Relaxed structures from a DFT study of Ru at the Σ5 (310)[001] symmetric tilt grain boundary in fcc Cu

They can include metastable forms and reference structures, such as a clean host or a free molecule. Learned potentials proposed many of the starting structures, and made any amorphous part.

A periodic cell (Cu159Ru, net moment 1.3 μB), relaxed in r2SCAN with the first 24 atoms held:
160
Lattice="7.1513 5.6536 0 -7.1513 5.6536 0 0 0 23.2678" pbc="T T T"
Cu 0.894 0.896 0
Cu -4.469 4.713 0
Cu -0.894 4.713 0
Cu 2.682 4.714 0
Cu -2.682 6.549 0
Cu 0.894 6.549 0
Cu 4.47 6.549 0
Cu -0.894 10.367 0
Cu -2.681 3.13 1.147
Cu 0.894 3.131 1.147
Cu -2.682 8.784 1.147
Cu 0.894 8.784 1.147
Cu -0.894 1.404 1.563
Cu -4.469 7.059 1.563
Cu -0.894 7.058 1.563
Cu 2.682 7.058 1.563
Cu -0.894 1.404 21.704
Cu -4.469 7.059 21.704
Cu -0.894 7.058 21.704
Cu 2.682 7.058 21.704
Cu -2.681 3.13 22.12
Cu 0.894 3.131 22.12
Cu -2.682 8.784 22.12
Cu 0.894 8.784 22.12
Cu -6.257 5.358 2.099
Cu -2.681 5.359 2.1
Cu 0.894 5.358 2.099
Cu 4.47 5.357 2.099
Cu -4.469 3.697 2.705
Cu -0.893 3.697 2.705
Cu 2.681 3.697 2.708
Cu -0.892 9.351 2.706
Cu 0.895 1.958 3.29
Cu -2.681 7.612 3.293
Cu 0.894 7.611 3.29
Cu 4.47 7.61 3.29
Cu -4.467 5.935 3.829
Cu -0.894 5.935 3.829
Cu 2.683 5.936 3.828
Cu 6.259 5.936 3.828
Cu -2.681 4.243 4.391
Cu 0.893 4.246 4.393
Cu 4.471 4.244 4.39
Cu 0.896 9.899 4.392
Cu -0.892 2.546 4.971
Cu 2.684 2.545 4.973
Cu -0.892 8.199 4.973
Cu 2.684 8.2 4.972
Cu 0.897 0.846 5.538
Cu -2.68 6.499 5.541
Cu 0.893 6.5 5.538
Cu 4.471 6.502 5.539
Cu -4.464 4.813 6.096
Cu -0.894 4.813 6.096
Cu 2.686 4.813 6.089
Cu -0.892 10.467 6.09
Cu -2.679 3.115 6.662
Cu 0.894 3.115 6.656
Cu -2.679 8.764 6.663
Cu 0.896 8.768 6.656
Cu -0.891 1.414 7.237
Cu -4.461 7.07 7.243
Cu -0.896 7.069 7.244
Cu 2.686 7.068 7.237
Cu -6.248 5.38 7.797
Cu -2.68 5.379 7.81
Cu 0.892 5.38 7.797
Cu 4.473 5.376 7.802
Cu -4.462 3.7 8.344
Cu -0.894 3.7 8.343
Cu 2.687 3.703 8.335
Cu -0.891 9.356 8.335
Cu 0.9 1.961 8.915
Cu -2.678 7.616 8.949
Cu 0.896 7.614 8.917
Cu 4.473 7.618 8.93
Cu 6.262 5.949 9.52
Cu -4.462 5.959 9.546
Cu -0.895 5.958 9.546
Cu 2.686 5.951 9.523
Cu 0.9 4.256 10.049
Cu 0.898 9.909 10.049
Cu -2.677 4.254 10.083
Cu 4.474 4.26 10.083
Cu -0.876 2.512 10.483
Cu 2.674 2.547 10.484
Cu -0.876 8.203 10.484
Cu 2.673 8.168 10.485
Cu 0.917 0.946 11.635
Cu -4.49 4.728 11.632
Cu -0.863 4.723 11.631
Cu 2.67 4.782 11.632
Ru -2.676 6.62 11.636
Cu 0.878 6.599 11.631
Cu 4.473 6.602 11.628
Cu -0.872 10.436 11.631
Cu -0.877 2.514 12.782
Cu 2.672 2.553 12.783
Cu -0.873 8.205 12.783
Cu 2.673 8.168 12.783
Cu -2.678 4.256 13.181
Cu 0.899 4.259 13.216
Cu 4.475 4.261 13.181
Cu 0.899 9.91 13.214
Cu 2.687 5.95 13.744
Cu 6.262 5.95 13.743
Cu -4.461 5.96 13.72
Cu -0.895 5.959 13.717
Cu 0.9 1.962 14.349
Cu -2.677 7.618 14.316
Cu 0.896 7.615 14.35
Cu 4.474 7.619 14.335
Cu -4.461 3.701 14.922
Cu -0.895 3.702 14.922
Cu 2.687 3.705 14.933
Cu -0.891 9.358 14.931
Cu -6.247 5.381 15.467
Cu -2.678 5.38 15.455
Cu 0.891 5.381 15.467
Cu 4.474 5.377 15.463
Cu -0.892 1.415 16.027
Cu -4.461 7.07 16.023
Cu -0.896 7.069 16.022
Cu 2.686 7.069 16.027
Cu -2.679 3.115 16.604
Cu 0.896 3.115 16.61
Cu -2.679 8.764 16.602
Cu 0.897 8.769 16.61
Cu -4.464 4.813 17.171
Cu -0.895 4.813 17.171
Cu 2.685 4.815 17.178
Cu -0.893 10.469 17.177
Cu 0.898 0.847 17.728
Cu -2.68 6.5 17.724
Cu 0.895 6.501 17.728
Cu 4.472 6.502 17.726
Cu -0.893 2.547 18.296
Cu 2.683 2.546 18.293
Cu -0.893 8.199 18.293
Cu 2.684 8.2 18.295
Cu -2.681 4.244 18.876
Cu 0.895 4.246 18.875
Cu 4.471 4.245 18.876
Cu 0.896 9.899 18.874
Cu -4.468 5.935 19.438
Cu -0.894 5.935 19.438
Cu 2.683 5.936 19.439
Cu 6.259 5.936 19.439
Cu 0.895 1.958 19.977
Cu -2.681 7.613 19.974
Cu 0.895 7.611 19.976
Cu 4.471 7.611 19.977
Cu -4.47 3.697 20.562
Cu -0.894 3.697 20.562
Cu 2.681 3.697 20.56
Cu -0.892 9.351 20.561
Cu -6.256 5.359 21.167
Cu -2.681 5.359 21.167
Cu 0.895 5.358 21.167
Cu 4.472 5.358 21.167

A periodic cell (Cu160Ru, net moment 1.3 μB), relaxed in r2SCAN with the first 24 atoms held:
161
Lattice="7.1513 5.6536 0 -7.1513 5.6536 0 0 0 23.2678" pbc="T T T"
Cu 0.894 0.896 0
Cu -4.469 4.713 0
Cu -0.894 4.713 0
Cu 2.682 4.714 0
Cu -2.682 6.549 0
Cu 0.894 6.549 0
Cu 4.47 6.549 0
Cu -0.894 10.367 0
Cu -2.681 3.13 1.147
Cu 0.894 3.131 1.147
Cu -2.682 8.784 1.147
Cu 0.894 8.784 1.147
Cu -0.894 1.404 1.563
Cu -4.469 7.059 1.563
Cu -0.894 7.058 1.563
Cu 2.682 7.058 1.563
Cu -0.894 1.404 21.704
Cu -4.469 7.059 21.704
Cu -0.894 7.058 21.704
Cu 2.682 7.058 21.704
Cu -2.681 3.13 22.12
Cu 0.894 3.131 22.12
Cu -2.682 8.784 22.12
Cu 0.894 8.784 22.12
Cu -6.258 5.355 2.095
Cu -2.68 5.357 2.091
Cu 0.894 5.356 2.092
Cu 4.469 5.355 2.092
Cu -4.47 3.693 2.7
Cu -0.893 3.696 2.693
Cu 2.682 3.696 2.697
Cu -0.892 9.347 2.702
Cu 0.895 1.954 3.272
Cu -2.677 7.607 3.285
Cu 0.894 7.604 3.284
Cu 4.466 7.605 3.282
Cu -4.462 5.928 3.812
Cu -0.891 5.928 3.82
Cu 2.68 5.928 3.819
Cu 6.253 5.929 3.813
Cu -2.677 4.237 4.373
Cu 0.893 4.237 4.377
Cu 4.468 4.236 4.377
Cu 0.896 9.887 4.383
Cu -0.891 2.539 4.947
Cu 2.683 2.538 4.95
Cu -0.886 8.185 4.966
Cu 2.678 8.187 4.963
Cu 0.898 0.841 5.489
Cu -2.67 6.489 5.526
Cu 0.893 6.487 5.529
Cu 4.461 6.491 5.525
Cu -4.458 4.799 6.063
Cu -0.882 4.802 6.083
Cu 2.673 4.799 6.076
Cu -0.897 10.451 6.058
Cu -2.673 3.104 6.623
Cu 0.894 3.099 6.642
Cu -2.684 8.748 6.631
Cu 0.897 8.748 6.66
Cu -0.877 1.395 7.189
Cu -4.472 7.052 7.2
Cu -0.874 7.055 7.248
Cu 2.664 7.053 7.237
Cu -6.247 5.386 7.709
Cu 4.459 5.349 7.762
Cu -2.668 5.359 7.771
Cu 0.89 5.371 7.81
Cu -4.448 3.683 8.305
Cu -0.88 3.672 8.325
Cu 2.672 3.672 8.319
Cu -0.903 9.339 8.298
Cu 4.506 7.59 8.828
Cu 0.897 1.916 8.917
Cu -2.707 7.589 8.87
Cu 0.904 7.617 9.006
Cu -4.437 5.945 9.514
Cu -0.901 5.917 9.541
Cu 2.687 5.904 9.512
Cu 6.229 5.933 9.482
Cu 0.899 10.023 9.874
Cu -2.681 4.251 10.027
Cu 4.474 4.26 10.037
Cu 0.894 4.182 10.061
Cu 2.878 8.106 10.449
Cu -1.04 8.159 10.446
Cu -0.919 2.463 10.472
Cu 2.705 2.512 10.475
Cu 0.92 0.97 11.64
Cu -0.935 4.624 11.627
Cu -4.519 4.687 11.633
Cu 2.726 4.7 11.63
Cu 0.858 6.244 11.586
Ru -2.718 6.54 11.634
Cu 4.538 6.497 11.621
Cu -0.824 10.392 11.631
Cu 0.922 8.546 11.651
Cu -0.926 2.472 12.791
Cu 2.708 2.523 12.791
Cu 2.898 8.114 12.814
Cu -1.056 8.172 12.82
Cu 0.893 4.199 13.194
Cu -2.676 4.265 13.237
Cu 4.471 4.274 13.228
Cu 0.897 10.049 13.396
Cu -0.895 5.93 13.712
Cu 2.683 5.913 13.749
Cu 6.222 5.944 13.78
Cu -4.43 5.956 13.753
Cu 0.897 1.926 14.342
Cu 0.905 7.632 14.25
Cu -2.708 7.6 14.401
Cu 4.51 7.601 14.445
Cu -0.877 3.684 14.937
Cu 2.667 3.685 14.947
Cu -4.448 3.692 14.956
Cu -0.905 9.35 14.968
Cu -2.663 5.367 15.493
Cu 0.889 5.383 15.45
Cu 4.458 5.359 15.504
Cu -6.248 5.399 15.56
Cu -0.872 7.063 16.015
Cu 2.662 7.061 16.025
Cu -0.876 1.405 16.077
Cu -4.474 7.062 16.065
Cu -2.672 3.113 16.643
Cu 0.896 3.107 16.623
Cu -2.685 8.756 16.634
Cu 0.898 8.756 16.603
Cu -4.458 4.806 17.201
Cu -0.881 4.809 17.184
Cu 2.671 4.809 17.189
Cu -0.898 10.459 17.208
Cu -2.669 6.495 17.737
Cu 0.895 6.494 17.735
Cu 4.462 6.499 17.74
Cu 0.9 0.848 17.778
Cu -0.891 2.545 18.32
Cu 2.683 2.544 18.316
Cu -0.887 8.191 18.299
Cu 2.678 8.192 18.302
Cu -2.677 4.242 18.892
Cu 0.895 4.242 18.89
Cu 4.467 4.242 18.889
Cu 0.896 9.892 18.882
Cu -0.891 5.931 19.447
Cu 2.68 5.933 19.448
Cu -4.461 5.932 19.453
Cu 6.253 5.933 19.454
Cu 0.896 1.958 19.995
Cu -2.677 7.61 19.98
Cu 0.895 7.607 19.982
Cu 4.467 7.609 19.984
Cu -4.47 3.695 20.567
Cu -0.894 3.699 20.574
Cu 2.682 3.698 20.572
Cu -0.892 9.348 20.565
Cu -6.256 5.357 21.171
Cu -2.68 5.358 21.175
Cu 0.895 5.357 21.175
Cu 4.47 5.357 21.174

A periodic cell (Cu159Ru), relaxed in r2SCAN with the first 24 atoms held:
160
Lattice="7.1513 5.6536 0 -7.1513 5.6536 0 0 0 23.2678" pbc="T T T"
Cu 0.894 0.896 0
Cu -4.469 4.713 0
Cu -0.894 4.713 0
Cu 2.682 4.714 0
Cu -2.682 6.549 0
Cu 0.894 6.549 0
Cu 4.47 6.549 0
Cu -0.894 10.367 0
Cu -2.681 3.13 1.147
Cu 0.894 3.131 1.147
Cu -2.682 8.784 1.147
Cu 0.894 8.784 1.147
Cu -0.894 1.404 1.563
Cu -4.469 7.059 1.563
Cu -0.894 7.058 1.563
Cu 2.682 7.058 1.563
Cu -0.894 1.404 21.704
Cu -4.469 7.059 21.704
Cu -0.894 7.058 21.704
Cu 2.682 7.058 21.704
Cu -2.681 3.13 22.12
Cu 0.894 3.131 22.12
Cu -2.682 8.784 22.12
Cu 0.894 8.784 22.12
Cu -6.254 5.358 2.096
Cu -2.679 5.357 2.098
Cu 0.891 5.358 2.098
Cu 4.468 5.358 2.096
Cu -4.467 3.699 2.705
Cu -0.893 3.695 2.706
Cu 2.679 3.701 2.705
Cu -0.893 9.356 2.696
Cu 0.893 1.957 3.287
Cu -2.681 7.613 3.287
Cu 0.895 7.613 3.287
Cu 4.471 7.611 3.288
Cu -4.465 5.936 3.825
Cu -0.893 5.935 3.828
Cu 2.679 5.936 3.825
Cu 6.259 5.938 3.826
Cu -2.677 4.243 4.392
Cu 0.891 4.244 4.393
Cu 4.471 4.249 4.382
Cu 0.896 9.902 4.383
Cu -0.892 2.542 4.974
Cu 2.681 2.547 4.965
Cu -0.891 8.206 4.959
Cu 2.685 8.201 4.965
Cu 0.9 0.847 5.535
Cu -2.678 6.503 5.532
Cu 0.894 6.503 5.532
Cu 4.467 6.502 5.535
Cu -4.458 4.815 6.088
Cu -0.893 4.81 6.094
Cu 2.677 4.815 6.087
Cu -0.891 10.469 6.083
Cu -2.686 8.778 6.644
Cu 0.904 8.779 6.645
Cu -2.681 3.109 6.66
Cu 0.896 3.108 6.659
Cu -0.891 1.406 7.238
Cu -4.459 7.071 7.235
Cu -0.89 7.09 7.213
Cu 2.679 7.07 7.236
Cu -6.238 5.38 7.795
Cu -2.669 5.382 7.802
Cu 0.885 5.379 7.802
Cu 4.459 5.38 7.797
Cu -4.456 3.708 8.339
Cu -0.891 3.668 8.342
Cu 2.679 3.709 8.34
Cu -0.89 9.376 8.321
Cu 0.914 1.947 8.933
Cu 4.459 7.6 8.934
Cu -2.679 7.659 8.908
Cu 0.903 7.656 8.909
Cu 6.263 5.949 9.513
Cu -4.43 5.96 9.536
Cu 2.652 5.959 9.535
Ru -0.89 5.974 9.576
Cu -2.686 4.22 10.082
Cu 0.907 4.218 10.082
Cu 4.464 4.296 10.071
Cu 0.91 9.948 10.068
Cu -0.889 2.493 10.493
Cu 2.712 2.532 10.493
Cu 2.664 8.185 10.494
Cu -0.889 8.273 10.49
Cu 0.932 0.959 11.623
Cu -4.453 4.768 11.644
Cu 2.674 4.773 11.645
Cu -2.634 6.593 11.606
Cu 0.857 6.596 11.594
Cu 4.443 6.615 11.634
Cu -0.888 10.477 11.644
Cu -0.89 4.694 11.679
Cu -0.888 2.483 12.796
Cu 2.698 2.524 12.787
Cu -0.887 8.194 12.783
Cu 2.672 8.173 12.788
Cu -2.682 4.232 13.218
Cu 0.903 4.236 13.219
Cu 4.473 4.262 13.2
Cu 0.901 9.915 13.201
Cu -4.456 5.954 13.743
Cu -0.891 5.954 13.737
Cu 2.677 5.953 13.747
Cu 6.263 5.941 13.772
Cu 0.907 1.952 14.35
Cu -2.672 7.618 14.347
Cu 0.893 7.616 14.349
Cu 4.468 7.605 14.349
Cu -4.468 3.697 14.932
Cu -0.89 3.696 14.922
Cu 2.689 3.698 14.932
Cu -0.89 9.348 14.931
Cu -6.25 5.374 15.473
Cu -2.677 5.376 15.467
Cu 0.895 5.376 15.469
Cu 4.471 5.375 15.473
Cu -0.89 1.416 16.038
Cu -4.463 7.068 16.036
Cu -0.891 7.064 16.03
Cu 2.683 7.068 16.037
Cu -2.677 3.111 16.611
Cu 0.896 3.111 16.612
Cu -2.678 8.767 16.614
Cu 0.896 8.767 16.613
Cu -4.465 4.811 17.178
Cu -0.893 4.808 17.177
Cu 2.682 4.812 17.178
Cu -0.891 10.465 17.178
Cu 0.898 0.843 17.735
Cu -2.677 6.498 17.73
Cu 0.894 6.498 17.731
Cu 4.471 6.498 17.735
Cu -0.892 2.543 18.302
Cu 2.684 2.545 18.3
Cu -0.892 8.197 18.295
Cu 2.684 8.199 18.301
Cu -2.68 4.242 18.879
Cu 0.895 4.242 18.878
Cu 4.471 4.243 18.88
Cu 0.897 9.896 18.88
Cu -4.467 5.934 19.441
Cu -0.893 5.933 19.441
Cu 2.681 5.934 19.441
Cu 6.259 5.933 19.441
Cu 0.895 1.957 19.979
Cu -2.68 7.61 19.979
Cu 0.894 7.61 19.979
Cu 4.47 7.61 19.98
Cu -4.469 3.699 20.567
Cu -0.894 3.697 20.564
Cu 2.682 3.697 20.565
Cu -0.894 9.349 20.561
Cu -6.256 5.359 21.169
Cu -2.68 5.357 21.169
Cu 0.894 5.357 21.169
Cu 4.471 5.358 21.169

A periodic cell (Cu159Ru), relaxed in r2SCAN with the first 24 atoms held:
160
Lattice="7.1513 5.6536 0 -7.1513 5.6536 0 0 0 23.2678" pbc="T T T"
Cu 0.894 0.896 0
Cu -4.469 4.713 0
Cu -0.894 4.713 0
Cu 2.682 4.714 0
Cu -2.682 6.549 0
Cu 0.894 6.549 0
Cu 4.47 6.549 0
Cu -0.894 10.367 0
Cu -2.681 3.13 1.147
Cu 0.894 3.131 1.147
Cu -2.682 8.784 1.147
Cu 0.894 8.784 1.147
Cu -0.894 1.404 1.563
Cu -4.469 7.059 1.563
Cu -0.894 7.058 1.563
Cu 2.682 7.058 1.563
Cu -0.894 1.404 21.704
Cu -4.469 7.059 21.704
Cu -0.894 7.058 21.704
Cu 2.682 7.058 21.704
Cu -2.681 3.13 22.12
Cu 0.894 3.131 22.12
Cu -2.682 8.784 22.12
Cu 0.894 8.784 22.12
Cu -6.258 5.356 2.098
Cu -2.681 5.355 2.098
Cu 0.895 5.356 2.098
Cu 4.471 5.357 2.102
Cu -4.469 3.695 2.703
Cu -0.893 3.695 2.704
Cu 2.683 3.694 2.704
Cu -0.894 9.347 2.705
Cu 0.894 1.954 3.289
Cu -2.681 7.606 3.287
Cu 0.894 7.609 3.289
Cu 4.471 7.606 3.287
Cu -4.468 5.931 3.825
Cu -0.893 5.931 3.825
Cu 2.683 5.929 3.828
Cu 6.259 5.929 3.827
Cu -2.68 4.238 4.389
Cu 0.895 4.238 4.387
Cu 4.471 4.235 4.391
Cu 0.896 9.892 4.387
Cu -0.897 2.536 4.966
Cu 2.684 2.539 4.97
Cu -0.893 8.193 4.971
Cu 2.69 8.19 4.965
Cu 0.895 0.839 5.533
Cu -2.68 6.494 5.535
Cu 0.894 6.493 5.533
Cu 4.471 6.484 5.538
Cu -4.462 4.803 6.085
Cu -0.895 4.802 6.085
Cu 2.686 4.802 6.089
Cu -0.893 10.455 6.089
Cu 0.89 3.103 6.646
Cu 0.904 8.757 6.646
Cu -2.679 3.097 6.657
Cu -2.681 8.756 6.662
Cu -0.895 1.4 7.233
Cu -4.462 7.058 7.234
Cu -0.895 7.058 7.234
Cu 2.691 7.055 7.232
Cu -6.247 5.363 7.787
Cu -2.678 5.369 7.799
Cu 0.89 5.363 7.786
Cu 4.473 5.359 7.821
Cu -4.455 3.685 8.337
Cu -0.899 3.684 8.336
Cu 2.672 3.683 8.328
Cu -0.878 9.334 8.328
Cu 0.892 1.952 8.901
Cu -2.678 7.603 8.949
Cu 0.905 7.605 8.902
Cu 4.474 7.595 8.938
Cu -4.469 5.942 9.521
Cu -0.886 5.941 9.521
Cu 6.287 5.949 9.524
Cu 2.663 5.95 9.524
Cu 0.881 4.242 10.045
Cu 0.917 9.895 10.045
Cu -2.676 4.242 10.069
Ru 4.475 4.235 10.147
Cu -0.878 2.514 10.49
Cu 2.637 2.503 10.491
Cu -0.84 8.154 10.492
Cu 2.677 8.169 10.491
Cu -4.466 4.767 11.63
Cu -0.887 4.765 11.63
Cu -2.677 6.623 11.627
Cu 4.473 6.575 11.63
Cu 0.923 0.962 11.663
Cu 2.603 4.789 11.658
Cu 0.876 6.615 11.662
Cu -0.803 10.442 11.658
Cu -0.897 2.535 12.787
Cu 2.694 2.559 12.782
Cu -0.894 8.213 12.783
Cu 2.695 8.191 12.788
Cu 4.475 4.291 13.148
Cu -2.676 4.266 13.193
Cu 0.869 4.263 13.237
Cu 0.93 9.919 13.238
Cu -4.451 5.976 13.73
Cu -0.904 5.976 13.729
Cu 2.673 5.965 13.752
Cu 6.274 5.965 13.751
Cu 0.904 1.973 14.34
Cu -2.676 7.646 14.343
Cu 0.894 7.628 14.341
Cu 4.475 7.623 14.346
Cu -4.452 3.711 14.938
Cu -0.903 3.711 14.938
Cu 2.689 3.718 14.927
Cu -0.894 9.371 14.927
Cu -6.245 5.39 15.476
Cu -2.678 5.392 15.463
Cu 0.89 5.39 15.475
Cu 4.473 5.383 15.459
Cu -0.89 1.423 16.03
Cu -4.463 7.082 16.026
Cu -0.893 7.081 16.026
Cu 2.685 7.077 16.03
Cu -2.679 3.122 16.618
Cu 0.896 3.122 16.608
Cu -2.678 8.78 16.611
Cu 0.899 8.777 16.608
Cu -4.464 4.824 17.181
Cu -0.895 4.824 17.181
Cu 2.683 4.821 17.178
Cu -0.891 10.474 17.178
Cu 0.899 0.854 17.73
Cu -2.679 6.508 17.728
Cu 0.895 6.508 17.73
Cu 4.472 6.505 17.729
Cu -0.892 2.552 18.298
Cu 2.684 2.552 18.296
Cu -0.892 8.206 18.296
Cu 2.683 8.206 18.299
Cu 0.894 4.25 18.878
Cu 4.471 4.25 18.878
Cu -2.68 4.25 18.883
Cu 0.897 9.903 18.878
Cu -4.468 5.94 19.442
Cu -0.893 5.941 19.442
Cu 2.682 5.94 19.439
Cu 6.26 5.94 19.438
Cu 0.896 1.961 19.977
Cu -2.68 7.614 19.977
Cu 0.894 7.614 19.977
Cu 4.471 7.614 19.978
Cu -4.47 3.7 20.566
Cu -0.893 3.7 20.565
Cu 2.682 3.7 20.562
Cu -0.893 9.354 20.563
Cu -6.257 5.36 21.169
Cu -2.68 5.36 21.169
Cu 0.896 5.36 21.168
Cu 4.47 5.36 21.166

A periodic cell (Cu159Ru), relaxed in r2SCAN with the first 24 atoms held:
160
Lattice="7.1513 5.6536 0 -7.1513 5.6536 0 0 0 23.2678" pbc="T T T"
Cu 0.894 0.896 0
Cu -4.469 4.713 0
Cu -0.894 4.713 0
Cu 2.682 4.714 0
Cu -2.682 6.549 0
Cu 0.894 6.549 0
Cu 4.47 6.549 0
Cu -0.894 10.367 0
Cu -2.681 3.13 1.147
Cu 0.894 3.131 1.147
Cu -2.682 8.784 1.147
Cu 0.894 8.784 1.147
Cu -0.894 1.404 1.563
Cu -4.469 7.059 1.563
Cu -0.894 7.058 1.563
Cu 2.682 7.058 1.563
Cu -0.894 1.404 21.704
Cu -4.469 7.059 21.704
Cu -0.894 7.058 21.704
Cu 2.682 7.058 21.704
Cu -2.681 3.13 22.12
Cu 0.894 3.131 22.12
Cu -2.682 8.784 22.12
Cu 0.894 8.784 22.12
Cu -6.256 5.357 2.096
Cu -2.68 5.356 2.096
Cu 0.892 5.356 2.096
Cu 4.469 5.356 2.096
Cu -4.468 3.695 2.702
Cu -0.893 3.695 2.706
Cu 2.681 3.695 2.702
Cu -0.893 9.348 2.703
Cu 0.892 1.953 3.285
Cu -2.681 7.607 3.288
Cu 0.893 7.608 3.289
Cu 4.473 7.607 3.285
Cu -4.467 5.931 3.822
Cu -0.893 5.93 3.828
Cu 2.679 5.931 3.823
Cu 6.258 5.932 3.818
Cu -2.68 4.238 4.387
Cu 0.894 4.236 4.387
Cu 4.467 4.241 4.381
Cu 0.897 9.893 4.381
Cu -0.893 2.532 4.972
Cu 2.68 2.539 4.962
Cu -0.894 8.193 4.968
Cu 2.688 8.192 4.962
Cu 0.902 0.844 5.533
Cu -2.683 6.489 5.533
Cu 0.896 6.488 5.532
Cu 4.464 6.497 5.533
Cu -4.464 4.804 6.087
Cu -0.893 4.795 6.088
Cu 2.681 4.804 6.086
Cu -0.891 10.477 6.062
Cu -2.693 8.76 6.638
Cu 0.906 8.756 6.638
Cu -2.684 3.104 6.66
Cu 0.899 3.104 6.659
Cu -0.891 1.409 7.242
Cu -0.892 7.034 7.228
Cu -4.461 7.068 7.238
Cu 2.679 7.067 7.239
Cu -6.235 5.389 7.796
Cu -2.688 5.364 7.802
Cu 0.906 5.364 7.8
Cu 4.454 5.393 7.797
Cu -4.474 3.694 8.346
Cu -0.89 3.693 8.339
Cu 2.693 3.695 8.346
Ru -0.892 9.344 8.354
Cu 0.902 1.965 8.928
Cu -2.689 7.596 8.938
Cu 0.907 7.593 8.938
Cu 4.47 7.62 8.932
Cu -4.471 5.949 9.541
Cu -0.89 5.937 9.523
Cu 2.69 5.95 9.542
Cu 6.262 5.975 9.547
Cu -2.68 4.256 10.07
Cu 0.902 4.255 10.067
Cu 4.461 4.253 10.099
Cu 0.912 9.905 10.096
Cu -0.888 2.542 10.495
Cu 2.681 2.526 10.499
Cu -0.891 8.132 10.532
Cu 2.69 8.181 10.499
Cu -4.452 4.774 11.648
Cu -0.888 4.78 11.636
Cu 2.671 4.771 11.649
Cu -0.887 10.415 11.639
Cu 0.898 0.951 11.659
Cu -2.681 6.607 11.688
Cu 0.902 6.609 11.682
Cu 4.473 6.606 11.662
Cu -0.889 2.536 12.788
Cu 2.678 2.54 12.795
Cu -0.888 8.196 12.816
Cu 2.696 8.197 12.794
Cu -2.668 4.263 13.213
Cu 0.89 4.261 13.215
Cu 4.47 4.265 13.205
Cu 0.905 9.92 13.206
Cu -4.464 5.965 13.747
Cu -0.89 5.966 13.742
Cu 2.685 5.965 13.745
Cu 6.261 5.959 13.735
Cu -2.684 7.627 14.349
Cu 0.906 7.627 14.348
Cu 0.894 1.968 14.352
Cu 4.478 7.623 14.351
Cu -4.461 3.712 14.937
Cu -0.891 3.708 14.936
Cu 2.682 3.712 14.936
Cu -0.89 9.37 14.937
Cu -6.252 5.385 15.472
Cu -2.675 5.388 15.472
Cu 0.896 5.388 15.472
Cu 4.471 5.385 15.471
Cu -0.891 1.419 16.031
Cu -4.468 7.077 16.035
Cu -0.89 7.079 16.03
Cu 2.688 7.078 16.035
Cu -2.678 3.121 16.617
Cu 0.896 3.121 16.617
Cu -2.679 8.774 16.611
Cu 0.898 8.774 16.612
Cu -4.466 4.82 17.182
Cu -0.892 4.819 17.182
Cu 2.683 4.82 17.182
Cu -0.891 10.474 17.18
Cu 0.897 0.852 17.733
Cu -2.679 6.505 17.733
Cu 0.897 6.505 17.732
Cu 4.472 6.505 17.733
Cu -0.892 2.549 18.301
Cu 2.684 2.551 18.301
Cu -0.892 8.205 18.299
Cu 2.683 8.205 18.301
Cu -2.68 4.248 18.883
Cu 0.895 4.249 18.882
Cu 4.471 4.247 18.879
Cu 0.896 9.902 18.879
Cu -4.468 5.938 19.443
Cu -0.892 5.939 19.44
Cu 2.683 5.938 19.442
Cu 6.259 5.938 19.441
Cu 0.896 1.961 19.979
Cu -2.68 7.614 19.979
Cu 0.895 7.614 19.979
Cu 4.47 7.614 19.979
Cu -4.47 3.7 20.567
Cu -0.894 3.7 20.564
Cu 2.682 3.7 20.566
Cu -0.894 9.353 20.566
Cu -6.257 5.359 21.168
Cu -2.679 5.36 21.169
Cu 0.894 5.36 21.169
Cu 4.47 5.359 21.168
